Relaxed structures from a DFT study of Al on Si's site at the double Shockley stacking fault (6,2) on (0001) in SiC (P63mc); 4H polytype

They can include metastable forms, forms that only their symmetry keeps from distorting, and reference structures, such as a clean host or a free molecule. Many lattices were held, and may come from another functional. Learned potentials proposed many of the starting structures, and made any amorphous part.

A periodic cell with the fault and a point defect at one site (1 Al, 144 C and 143 Si atoms, charge -1), relaxed in r2SCAN:
288
Lattice="9.2277 -5.3276 0 0 10.6552 0 -1.538 0.8879 30.1994" pbc="T T T"
Si 4.614 -2.664 0.008
Si 7.69 -2.664 0.008
Si 0 0 0.008
Si 3.076 0 0.008
Si 6.152 -0.001 0.008
Si 1.538 2.663 0.008
Si 4.614 2.663 0.008
Si 7.69 2.663 0.008
Si 0 5.327 0.008
Si 3.076 5.327 0.008
Si 6.152 5.327 0.008
Si 1.538 7.991 0.008
C 4.615 -2.665 1.893
C 7.691 -2.665 1.893
C 0.001 -0.001 1.893
C 3.077 -0.001 1.893
C 6.153 -0.001 1.892
C 1.539 2.663 1.893
C 4.615 2.663 1.893
C 7.691 2.663 1.892
C 0.001 5.327 1.893
C 3.077 5.327 1.893
C 6.153 5.327 1.893
C 1.539 7.991 1.893
Si 7.691 -4.44 2.527
Si 3.077 -1.777 2.526
Si 6.153 -1.777 2.526
Si 1.539 0.887 2.527
Si 4.615 0.887 2.527
Si 7.691 0.887 2.526
Si 0.001 3.551 2.527
Si 3.077 3.551 2.527
Si 6.153 3.551 2.526
Si 1.539 6.215 2.527
Si 4.615 6.215 2.527
Si 0.001 8.879 2.527
C 7.691 -4.441 4.416
C 3.077 -1.777 4.415
C 6.153 -1.777 4.416
C 1.539 0.887 4.416
C 4.615 0.887 4.415
C 7.691 0.887 4.415
C 0.001 3.551 4.416
C 3.077 3.551 4.416
C 6.153 3.551 4.415
C 1.539 6.215 4.415
C 4.615 6.214 4.415
C 0.001 8.879 4.416
Si 4.615 -2.665 5.044
Si 7.691 -2.665 5.045
Si 0.001 -0.001 5.045
Si 3.077 -0.001 5.045
Si 6.153 -0.001 5.044
Si 1.539 2.663 5.045
Si 4.615 2.662 5.044
Si 7.69 2.663 5.044
Si 0.001 5.327 5.045
Si 3.076 5.327 5.044
Si 6.152 5.327 5.045
Si 1.539 7.991 5.044
C 7.69 -2.665 6.925
C 0 0 6.925
C 3.077 -0.001 6.925
C 6.153 -0.001 6.925
C 1.538 2.663 6.925
C 4.614 2.662 6.925
C 7.69 2.664 6.925
C 0 5.327 6.925
C 3.076 5.327 6.925
C 6.152 5.327 6.925
C 1.539 7.991 6.924
C 4.614 7.99 6.925
Si 6.152 -3.552 7.564
Si 1.538 -0.888 7.564
Si 4.616 -0.889 7.562
Si 7.69 -0.889 7.564
Si 0 1.775 7.565
Si 3.076 1.775 7.564
Si 6.152 1.775 7.563
Si 1.538 4.439 7.564
Si 4.613 4.438 7.562
Si 7.69 4.439 7.564
Si 0.001 7.105 7.562
Si 3.076 7.103 7.563
C 6.153 -3.553 9.449
C 1.539 -0.888 9.449
C 4.618 -0.891 9.446
C 7.691 -0.889 9.449
C 3.076 1.775 9.449
C 1.537 4.439 9.449
C 4.611 4.437 9.446
C 7.69 4.44 9.449
C 0 7.107 9.446
C 0 1.775 9.451
C 6.152 1.775 9.45
C 3.076 7.103 9.45
Si 4.616 -2.665 10.083
Si 7.691 -2.665 10.087
Si 0 0.001 10.087
Si 3.08 -0.003 10.079
Si 6.154 -0.002 10.083
Si 1.537 2.663 10.087
Si 4.613 2.662 10.083
Si 7.69 2.665 10.083
Si 0 5.332 10.079
Si 3.074 5.326 10.083
Si 6.148 5.325 10.079
Si 1.538 7.993 10.083
C 3.085 -0.006 11.949
C 0.001 5.337 11.95
C 6.144 5.322 11.95
C 7.692 -2.665 11.964
C 0 0.001 11.964
C 6.155 -0.001 11.963
C 1.537 2.662 11.964
C 4.612 2.661 11.963
C 7.689 2.666 11.963
C 3.073 5.326 11.963
C 1.539 7.994 11.963
C 4.616 7.989 11.963
Si 3.08 -1.776 12.596
Si 6.157 -1.779 12.598
Si 1.549 0.881 12.605
Si 4.616 0.884 12.596
Si 7.693 0.89 12.596
Si 3.071 3.548 12.598
Si 0 3.564 12.605
Si 6.148 3.552 12.596
Si 1.536 6.218 12.596
Si 4.613 6.211 12.596
Si 7.679 6.209 12.605
Si 0 8.884 12.598
C 6.156 -1.779 14.48
C 1.609 0.847 14.45
C 4.629 0.884 14.481
C 7.686 0.901 14.481
C 3.073 3.549 14.481
C 6.142 3.54 14.481
C 0.001 3.633 14.45
C 1.543 6.229 14.481
C 4.6 6.212 14.481
C 7.62 6.174 14.45
C 0.001 8.883 14.481
C 3.087 8.868 14.481
Si 1.55 -0.88 15.096
Si 4.62 -0.892 15.103
Si 7.703 -0.883 15.096
Al 0 1.775 15.107
Si 3.075 1.761 15.096
Si 6.152 1.775 15.103
Si 1.525 4.445 15.096
Si 4.609 4.436 15.102
Si 7.679 4.447 15.096
Si 0.001 7.109 15.103
Si 3.076 7.103 15.104
Si 6.154 7.089 15.096
C 6.153 -3.552 16.995
C 1.538 -0.888 16.995
C 4.615 -0.889 16.996
C 7.691 -0.89 16.995
C 3.076 1.776 16.995
C 6.153 1.775 16.997
C 1.539 4.438 16.995
C 4.614 4.439 16.996
C 7.691 4.439 16.995
C 0.001 7.103 16.996
C 3.077 7.103 16.997
C 0.001 1.775 17.085
Si 4.618 -2.666 17.615
Si 7.701 -2.671 17.627
Si 0 0.012 17.627
Si 3.074 0.001 17.614
Si 6.155 -0.003 17.615
Si 1.527 2.657 17.627
Si 4.611 2.662 17.615
Si 7.691 2.667 17.615
Si 0.001 5.324 17.614
Si 3.074 5.325 17.615
Si 6.155 5.328 17.614
Si 1.538 7.994 17.615
C 4.613 -2.663 19.512
C 7.681 -2.659 19.527
C 3.075 0 19.511
C 6.151 0 19.512
C 1.547 2.668 19.526
C 4.615 2.664 19.512
C 7.691 2.662 19.512
C 0 5.326 19.511
C 3.078 5.327 19.512
C 6.153 5.327 19.511
C 1.537 7.99 19.512
C 0 10.645 19.526
Si 7.691 -4.439 20.134
Si 3.075 -1.776 20.131
Si 6.149 -1.775 20.137
Si 1.536 0.888 20.134
Si 4.613 0.888 20.13
Si 7.69 0.886 20.13
Si 0 3.55 20.134
Si 3.078 3.553 20.137
Si 6.153 3.552 20.13
Si 1.538 6.214 20.131
Si 4.615 6.216 20.131
Si 0 8.877 20.137
C 7.689 -4.44 22.029
C 3.074 -1.776 22.025
C 6.148 -1.774 22.03
C 1.538 0.888 22.029
C 4.613 0.888 22.025
C 7.689 0.887 22.025
C -0.001 3.553 22.029
C 3.079 3.554 22.03
C 6.152 3.552 22.025
C 1.537 6.215 22.025
C 4.614 6.216 22.025
C -0.001 8.876 22.03
Si 6.151 -3.551 22.653
Si 4.611 -0.887 22.653
Si 7.688 -0.888 22.652
Si -0.001 1.776 22.653
Si 3.075 1.777 22.653
Si 6.151 1.776 22.651
Si 1.538 4.44 22.653
Si 4.615 4.441 22.653
Si 7.689 4.439 22.653
Si -0.001 7.102 22.653
Si 3.075 7.104 22.651
Si 1.536 9.767 22.652
C 6.151 -3.551 24.55
C 1.537 -0.888 24.55
C 7.689 -0.888 24.55
C 3.075 1.776 24.55
C 6.151 1.776 24.549
C 1.538 4.44 24.55
C 3.075 7.104 24.549
C 4.612 -0.887 24.55
C -0.001 1.776 24.55
C 4.614 4.441 24.55
C 7.689 4.44 24.55
C -0.001 7.102 24.55
Si 7.689 -4.44 25.17
Si 3.075 -1.776 25.17
Si 6.151 -1.775 25.17
Si 1.537 0.888 25.17
Si 4.613 0.888 25.17
Si 7.689 0.888 25.17
Si -0.001 3.552 25.17
Si 3.076 3.552 25.17
Si 6.152 3.552 25.17
Si 1.538 6.215 25.17
Si 4.613 6.216 25.17
Si -0.001 8.879 25.17
C 7.689 -4.44 27.059
C 3.075 -1.776 27.059
C 6.151 -1.776 27.059
C 1.538 0.888 27.059
C 4.613 0.888 27.059
C 7.689 0.888 27.059
C -0.001 3.552 27.059
C 3.076 3.552 27.059
C 6.151 3.552 27.059
C 1.538 6.215 27.059
C 4.613 6.216 27.059
C 0 8.879 27.059
Si 4.613 -2.664 27.689
Si 7.689 -2.664 27.689
Si 0 0 27.689
Si 3.076 0 27.689
Si 6.151 0 27.689
Si 1.538 2.664 27.689
Si 4.614 2.664 27.689
Si 7.689 2.664 27.689
Si 0 5.327 27.689
Si 3.076 5.328 27.689
Si 6.152 5.327 27.689
Si 1.538 7.991 27.689
C 4.614 -2.664 29.582
C 7.69 -2.664 29.582
C 0 0 29.582
C 3.076 0 29.582
C 6.152 0 29.582
C 1.538 2.663 29.582
C 4.614 2.663 29.582
C 7.69 2.663 29.582
C 0 5.327 29.582
C 3.076 5.327 29.582
C 6.152 5.327 29.582
C 1.538 7.991 29.582

A periodic cell with the fault and a point defect at one site (1 Al, 144 C and 143 Si atoms, charge -1), relaxed in r2SCAN:
288
Lattice="9.2277 -5.3276 0 0 10.6552 0 -1.538 0.8879 30.1994" pbc="T T T"
Si 4.615 -2.665 0.007
Si 7.691 -2.665 0.007
Si 0.001 -0.001 0.006
Si 3.077 -0.001 0.006
Si 6.153 -0.001 0.006
Si 1.539 2.663 0.006
Si 4.615 2.663 0.006
Si 7.691 2.663 0.007
Si 0.001 5.327 0.007
Si 3.077 5.327 0.006
Si 6.153 5.327 0.007
Si 1.539 7.991 0.007
C 4.616 -2.665 1.894
C 7.692 -2.665 1.894
C 0.002 -0.002 1.894
C 3.078 -0.002 1.893
C 6.154 -0.001 1.894
C 1.54 2.662 1.893
C 4.616 2.662 1.894
C 7.692 2.662 1.894
C 0.002 5.326 1.894
C 3.078 5.326 1.894
C 6.154 5.326 1.894
C 1.54 7.99 1.894
Si 7.692 -4.441 2.526
Si 3.078 -1.777 2.526
Si 6.154 -1.777 2.526
Si 1.54 0.886 2.525
Si 4.616 0.886 2.525
Si 7.692 0.886 2.526
Si 0.002 3.55 2.525
Si 3.078 3.55 2.525
Si 6.154 3.55 2.526
Si 1.54 6.214 2.525
Si 4.616 6.214 2.526
Si 0.002 8.878 2.526
C 7.692 -4.441 4.417
C 3.078 -1.778 4.417
C 6.154 -1.778 4.417
C 1.54 0.886 4.417
C 4.616 0.886 4.416
C 7.692 0.886 4.417
C 0.002 3.55 4.417
C 3.078 3.55 4.417
C 6.154 3.55 4.417
C 1.54 6.214 4.417
C 4.616 6.214 4.417
C 0.002 8.878 4.417
Si 4.616 -2.665 5.044
Si 7.692 -2.666 5.043
Si 0.002 -0.002 5.043
Si 3.078 -0.001 5.043
Si 6.154 -0.002 5.044
Si 1.54 2.662 5.044
Si 4.616 2.662 5.043
Si 7.692 2.662 5.044
Si 0.002 5.326 5.043
Si 3.078 5.326 5.043
Si 6.154 5.326 5.044
Si 1.54 7.99 5.044
C 4.615 -2.665 6.926
C 7.691 -2.665 6.926
C 0.001 -0.001 6.926
C 3.078 -0.001 6.926
C 6.153 -0.001 6.926
C 1.539 2.663 6.926
C 4.615 2.662 6.926
C 7.691 2.663 6.926
C 0.002 5.326 6.926
C 3.077 5.327 6.926
C 6.153 5.326 6.926
C 1.539 7.99 6.926
Si 6.153 -3.553 7.563
Si 1.539 -0.889 7.562
Si 4.615 -0.889 7.562
Si 7.692 -0.889 7.562
Si 0.002 1.775 7.563
Si 3.077 1.775 7.563
Si 6.153 1.775 7.562
Si 1.539 4.438 7.562
Si 4.615 4.438 7.562
Si 7.691 4.438 7.563
Si 0.001 7.102 7.562
Si 3.077 7.102 7.563
C 1.539 -0.888 9.448
C 7.692 -0.89 9.448
C 4.614 4.438 9.448
C 6.153 -3.553 9.45
C 4.615 -0.889 9.45
C 0.001 1.775 9.45
C 3.077 1.775 9.45
C 6.153 1.775 9.45
C 1.539 4.438 9.45
C 7.691 4.439 9.45
C 0.001 7.103 9.45
C 3.077 7.103 9.45
Si 4.615 -2.665 10.082
Si 7.691 -2.665 10.082
Si 0.001 -0.001 10.082
Si 3.077 -0.001 10.082
Si 6.155 -0.002 10.08
Si 1.539 2.663 10.083
Si 4.615 2.663 10.082
Si 7.691 2.663 10.082
Si 0.001 5.326 10.082
Si 3.077 5.326 10.082
Si 6.151 5.326 10.08
Si 1.539 7.993 10.08
C 4.615 -2.665 11.963
C 7.691 -2.665 11.961
C 0.001 0 11.961
C 3.077 0 11.961
C 6.156 -0.003 11.958
C 1.539 2.663 11.963
C 4.614 2.662 11.961
C 7.691 2.663 11.963
C 0.002 5.327 11.961
C 3.076 5.326 11.961
C 6.149 5.325 11.958
C 1.539 7.995 11.958
Si 3.077 -1.774 12.596
Si 6.154 -1.778 12.596
Si 1.539 0.888 12.601
Si 4.619 0.885 12.592
Si 7.692 0.886 12.596
Si 6.151 3.55 12.596
Si 0.002 3.55 12.601
Si 3.076 3.55 12.601
Si 1.539 6.22 12.592
Si 4.613 6.214 12.597
Si 7.686 6.212 12.592
Si 0.001 8.881 12.596
C 3.077 -1.773 14.477
C 6.155 -1.779 14.477
C 1.538 0.889 14.478
C 4.623 0.882 14.463
C 7.694 0.887 14.477
C 6.15 3.549 14.477
C 0.002 3.55 14.478
C 3.075 3.551 14.478
C 1.539 6.225 14.464
C 4.611 6.214 14.478
C 7.681 6.21 14.464
C 0 8.882 14.477
Si 1.538 -0.883 15.112
Si 4.618 -0.888 15.11
Si 7.695 -0.891 15.112
Si -0.01 1.769 15.118
Si 3.087 1.769 15.118
Si 6.154 1.772 15.109
Si 4.609 4.436 15.112
Si 7.686 4.44 15.11
Si 1.538 4.452 15.118
Si 0.003 7.106 15.109
Si 3.074 7.107 15.109
Si 6.151 7.099 15.11
C 1.538 -0.884 16.995
C 4.624 -0.899 16.995
C 7.694 -0.89 16.994
C -0.071 1.735 16.964
C 3.147 1.735 16.964
C 6.167 1.772 16.995
C 4.61 4.437 16.995
C 7.68 4.429 16.995
C 1.538 4.521 16.964
C -0.004 7.117 16.995
C 3.08 7.117 16.995
C 6.138 7.1 16.995
Si 4.614 -2.664 17.617
Si 7.691 -2.678 17.61
Si -0.012 0.008 17.61
Si 3.088 0.008 17.609
Si 6.158 -0.003 17.616
Si 4.612 2.649 17.61
Al 1.538 2.664 17.619
Si 7.69 2.664 17.617
Si 0.013 5.333 17.61
Si 3.063 5.333 17.61
Si 6.146 5.324 17.616
Si 1.538 7.998 17.616
C 4.613 -2.664 19.511
C 7.69 -2.663 19.509
C 0 0.001 19.509
C 3.075 0.001 19.509
C 6.152 0 19.509
C 4.612 2.665 19.509
C 7.689 2.664 19.511
C 0 5.327 19.509
C 3.075 5.327 19.509
C 6.151 5.328 19.509
C 1.537 7.992 19.509
C 1.537 2.664 19.598
Si 7.691 -4.438 20.128
Si 3.074 -1.772 20.129
Si 6.154 -1.777 20.129
Si 1.537 0.901 20.14
Si 4.611 0.89 20.128
Si 7.692 0.886 20.129
Si 0.01 3.545 20.14
Si 3.064 3.546 20.14
Si 6.148 3.551 20.129
Si 1.537 6.213 20.128
Si 4.61 6.214 20.129
Si 0 8.883 20.129
C 7.689 -4.439 22.024
C 6.15 -1.774 22.025
C 1.537 0.878 22.039
C 4.612 0.889 22.024
C 7.687 0.889 22.024
C -0.01 3.557 22.039
C 3.083 3.558 22.039
C 6.151 3.554 22.025
C 1.537 6.216 22.024
C 4.614 6.216 22.025
C -0.001 8.879 22.024
C 3.074 8.879 22.024
Si 6.151 -3.55 22.649
Si 4.611 -0.887 22.648
Si 6.15 1.777 22.648
Si 7.69 4.44 22.649
Si -0.002 7.103 22.649
Si 3.075 7.103 22.648
Si 7.686 -0.886 22.655
Si 0 1.777 22.652
Si 3.073 1.777 22.652
Si 1.536 4.439 22.652
Si 4.615 4.442 22.655
Si 1.537 9.765 22.655
C 6.151 -3.55 24.549
C 4.612 -0.887 24.549
C 6.15 1.777 24.549
C 7.69 4.44 24.549
C -0.001 7.103 24.549
C 3.075 7.103 24.549
C 7.686 -0.886 24.553
C -0.002 1.776 24.552
C 3.075 1.776 24.552
C 1.537 4.441 24.552
C 4.616 4.442 24.553
C 1.537 9.764 24.553
Si 7.689 -4.439 25.168
Si 6.15 -1.775 25.169
Si 1.537 0.887 25.168
Si 4.613 0.889 25.168
Si 7.688 0.889 25.169
Si -0.002 3.553 25.168
Si 3.076 3.553 25.168
Si 6.152 3.553 25.169
Si 1.537 6.216 25.168
Si 4.614 6.217 25.169
Si -0.001 8.878 25.169
Si 3.075 8.878 25.169
C 7.689 -4.44 27.06
C 3.076 -1.776 27.06
C 6.151 -1.776 27.06
C 1.538 0.887 27.06
C 4.614 0.888 27.06
C 7.689 0.888 27.06
C -0.001 3.552 27.06
C 3.076 3.552 27.06
C 6.152 3.551 27.06
C 1.538 6.216 27.06
C 4.614 6.216 27.061
C -0.001 8.879 27.06
Si 4.614 -2.664 27.689
Si 7.689 -2.664 27.688
Si 0 0 27.688
Si 3.076 0 27.688
Si 6.152 0 27.688
Si 1.538 2.664 27.687
Si 4.614 2.664 27.688
Si 7.69 2.664 27.689
Si 0 5.328 27.688
Si 3.076 5.328 27.688
Si 6.152 5.327 27.688
Si 1.538 7.991 27.688
C 4.615 -2.665 29.584
C 7.69 -2.665 29.583
C 0.001 -0.001 29.583
C 3.077 -0.001 29.583
C 6.153 -0.001 29.583
C 1.539 2.663 29.583
C 4.615 2.663 29.583
C 7.691 2.663 29.584
C 0.001 5.327 29.583
C 3.077 5.327 29.583
C 6.152 5.327 29.583
C 1.539 7.991 29.583

A periodic cell with the fault and a point defect at one site (1 Al, 144 C and 143 Si atoms, charge -1), relaxed in r2SCAN:
288
Lattice="9.2277 -5.3276 0 0 10.6552 0 -1.538 0.8879 30.1994" pbc="T T T"
Si 4.614 -2.664 0.009
Si 7.69 -2.664 0.009
Si 0 0 0.009
Si 3.076 0 0.009
Si 6.152 0 0.009
Si 1.538 2.663 0.009
Si 4.614 2.663 0.009
Si 7.69 2.664 0.009
Si 0 5.327 0.009
Si 3.076 5.327 0.009
Si 6.152 5.327 0.009
Si 1.538 7.991 0.009
C 4.614 -2.664 1.891
C 7.69 -2.665 1.892
C 0.001 -0.001 1.892
C 3.076 -0.001 1.892
C 6.152 -0.001 1.891
C 1.538 2.663 1.892
C 4.614 2.663 1.892
C 7.69 2.663 1.891
C 0.001 5.327 1.891
C 3.076 5.327 1.891
C 6.153 5.327 1.891
C 1.539 7.991 1.892
Si 7.69 -4.44 2.528
Si 3.076 -1.777 2.528
Si 6.152 -1.777 2.527
Si 1.539 0.887 2.528
Si 4.614 0.887 2.528
Si 7.69 0.887 2.527
Si 0.001 3.551 2.528
Si 3.076 3.551 2.528
Si 6.152 3.551 2.527
Si 1.539 6.215 2.528
Si 4.614 6.215 2.526
Si 0.001 8.879 2.528
C 7.691 -4.441 4.415
C 3.077 -1.777 4.415
C 6.153 -1.777 4.414
C 1.539 0.887 4.415
C 4.615 0.887 4.415
C 7.69 0.887 4.412
C 0.001 3.551 4.415
C 3.077 3.551 4.415
C 6.152 3.551 4.414
C 1.539 6.215 4.414
C 4.615 6.215 4.412
C 0.001 8.879 4.415
Si 7.691 -2.665 5.047
Si 0.001 -0.001 5.048
Si 3.076 -0.001 5.048
Si 6.153 -0.001 5.045
Si 1.539 2.663 5.048
Si 4.614 2.663 5.047
Si 7.69 2.662 5.045
Si 0 5.327 5.044
Si 3.077 5.328 5.045
Si 6.151 5.327 5.044
Si 1.539 7.991 5.047
Si 4.615 7.99 5.044
C 7.69 -2.665 6.926
C 3.077 -0.001 6.926
C 6.154 0 6.922
C 1.538 2.664 6.926
C 4.613 2.663 6.926
C 7.689 2.661 6.922
C -0.001 5.329 6.922
C 3.077 5.329 6.922
C 6.15 5.327 6.922
C 1.538 7.992 6.926
C 4.615 7.989 6.922
C -0.001 10.654 6.926
Si 1.538 -0.887 7.569
Si 4.618 -0.89 7.56
Si 7.691 -0.889 7.564
Si 0.001 1.775 7.569
Si 3.075 1.775 7.569
Si 6.151 1.774 7.564
Si 1.538 4.443 7.56
Si 4.613 4.439 7.564
Si 7.686 4.437 7.561
Si 0 7.104 7.564
Si 3.076 7.104 7.564
Si 6.153 7.102 7.564
C 4.623 -0.893 9.437
C 1.538 4.45 9.437
C 7.68 4.434 9.437
C 1.538 -0.886 9.452
C 7.693 -0.889 9.45
C 0.001 1.774 9.452
C 3.074 1.775 9.452
C 6.149 1.773 9.45
C 4.61 4.439 9.45
C -0.002 7.106 9.45
C 3.077 7.106 9.45
C 6.154 7.1 9.45
Si 4.618 -2.664 10.082
Si 7.695 -2.667 10.083
Si 3.087 -0.007 10.091
Si 6.154 -0.004 10.082
Si 1.538 2.676 10.091
Si 4.609 2.661 10.083
Si 7.685 2.664 10.082
Si 0.002 5.331 10.082
Si 3.073 5.331 10.082
Si 6.15 5.323 10.082
Si 1.538 7.997 10.083
Si -0.011 10.648 10.091
C 3.146 -0.041 11.936
C 1.538 2.745 11.936
C -0.071 10.614 11.937
C 7.693 -2.666 11.966
C 6.166 -0.004 11.966
C 4.61 2.661 11.966
C 7.679 2.652 11.966
C -0.004 5.341 11.966
C 3.08 5.341 11.966
C 6.137 5.324 11.966
C 1.538 7.995 11.966
C 4.624 7.98 11.966
Si 3.087 -1.768 12.582
Si 6.157 -1.78 12.588
Al 1.538 0.887 12.593
Si 4.612 0.873 12.582
Si 7.69 0.887 12.589
Si 6.146 3.548 12.588
Si 0.013 3.557 12.582
Si 3.063 3.557 12.582
Si 1.538 6.222 12.588
Si 4.614 6.215 12.589
Si 7.691 6.201 12.582
Si -0.012 8.887 12.582
C 7.69 -4.44 14.481
C 3.075 -1.776 14.481
C 6.152 -1.777 14.481
C 4.613 0.888 14.481
C 7.69 0.887 14.483
C 0 3.55 14.481
C 3.076 3.55 14.481
C 6.151 3.551 14.481
C 1.538 6.216 14.481
C 4.614 6.215 14.483
C 0.001 8.879 14.481
C 1.538 0.887 14.571
Si 6.155 -3.554 15.101
Si 1.538 -0.876 15.112
Si 4.611 -0.887 15.1
Si 7.693 -0.891 15.101
Si 0.011 1.769 15.112
Si 3.065 1.769 15.113
Si 6.149 1.774 15.101
Si 1.538 4.436 15.1
Si 4.611 4.437 15.101
Si 7.692 4.441 15.1
Si 0.001 7.106 15.101
Si 3.075 7.106 15.101
C 6.151 -3.551 16.998
C 4.614 -0.888 16.997
C 7.689 -0.888 16.998
C -0.009 1.78 17.012
C 3.085 1.78 17.012
C 6.153 1.776 16.998
C 1.538 4.438 16.997
C 4.616 4.439 16.998
C 7.691 4.439 16.997
C 0.001 7.101 16.998
C 3.076 7.101 16.998
C 1.538 9.756 17.012
Si 4.613 -2.664 17.617
Si 7.688 -2.663 17.623
Si 0.002 0 17.62
Si 3.075 0 17.62
Si 6.151 0 17.617
Si 1.538 2.661 17.62
Si 4.616 2.664 17.623
Si 7.691 2.664 17.616
Si 0 5.326 17.617
Si 3.076 5.326 17.617
Si 6.153 5.328 17.617
Si 1.538 7.988 17.623
C 4.613 -2.664 19.512
C 7.686 -2.662 19.517
C 3.076 -0.001 19.515
C 6.151 0 19.512
C 1.538 2.664 19.516
C 4.617 2.665 19.517
C 7.691 2.663 19.512
C 0 5.326 19.512
C 3.076 5.326 19.512
C 6.152 5.328 19.512
C 1.538 7.987 19.517
C -0.001 10.654 19.515
Si 7.689 -4.439 20.134
Si 6.15 -1.775 20.135
Si 1.538 0.887 20.134
Si 4.614 0.888 20.134
Si 7.689 0.888 20.132
Si -0.001 3.551 20.134
Si 3.076 3.551 20.134
Si 6.154 3.552 20.135
Si 1.538 6.213 20.135
Si 4.614 6.215 20.132
Si 0 8.878 20.134
Si 3.075 8.878 20.134
C 7.688 -4.439 22.026
C 3.075 -1.776 22.026
C 6.149 -1.775 22.026
C 1.537 0.888 22.026
C 4.613 0.888 22.026
C 7.689 0.888 22.025
C -0.001 3.552 22.026
C 3.075 3.552 22.026
C 6.152 3.553 22.026
C 1.537 6.214 22.026
C 4.613 6.216 22.025
C -0.001 8.879 22.026
Si 6.15 -3.551 22.653
Si 1.537 -0.888 22.653
Si 4.612 -0.887 22.654
Si 7.688 -0.888 22.653
Si -0.001 1.776 22.653
Si 3.075 1.776 22.653
Si 6.151 1.776 22.653
Si 1.537 4.439 22.654
Si 4.613 4.44 22.653
Si 7.689 4.44 22.654
Si -0.001 7.103 22.653
Si 3.075 7.103 22.653
C 6.151 -3.551 24.548
C 1.537 -0.888 24.548
C 4.612 -0.887 24.549
C 7.689 -0.888 24.548
C -0.001 1.776 24.548
C 3.075 1.776 24.548
C 6.151 1.776 24.548
C 1.537 4.44 24.549
C 4.613 4.44 24.548
C 7.689 4.44 24.549
C -0.001 7.104 24.548
C 3.075 7.104 24.548
Si 7.689 -4.439 25.171
Si 3.075 -1.776 25.171
Si 6.151 -1.776 25.171
Si 1.537 0.888 25.171
Si 4.613 0.888 25.171
Si 7.689 0.888 25.171
Si -0.001 3.552 25.171
Si 3.075 3.552 25.171
Si 6.151 3.552 25.171
Si 1.537 6.215 25.171
Si 4.613 6.216 25.171
Si -0.001 8.88 25.171
C 7.689 -4.439 27.058
C 3.075 -1.776 27.058
C 6.151 -1.776 27.058
C 1.537 0.888 27.058
C 4.613 0.888 27.058
C 7.689 0.888 27.058
C -0.001 3.552 27.058
C 3.075 3.552 27.058
C 6.151 3.552 27.058
C 1.537 6.216 27.058
C 4.613 6.216 27.058
C -0.001 8.879 27.058
Si 4.613 -2.664 27.69
Si 7.689 -2.664 27.69
Si -0.001 0 27.69
Si 3.075 0 27.69
Si 6.151 0 27.69
Si 1.537 2.664 27.69
Si 4.613 2.664 27.69
Si 7.689 2.664 27.69
Si -0.001 5.328 27.69
Si 3.075 5.328 27.69
Si 6.151 5.328 27.69
Si 1.537 7.991 27.69
C 4.614 -2.664 29.581
C 7.69 -2.664 29.581
C 0 0 29.581
C 3.076 0 29.581
C 6.152 0 29.581
C 1.538 2.663 29.581
C 4.614 2.663 29.581
C 7.69 2.663 29.581
C 0 5.327 29.581
C 3.076 5.327 29.581
C 6.152 5.327 29.581
C 1.538 7.991 29.581
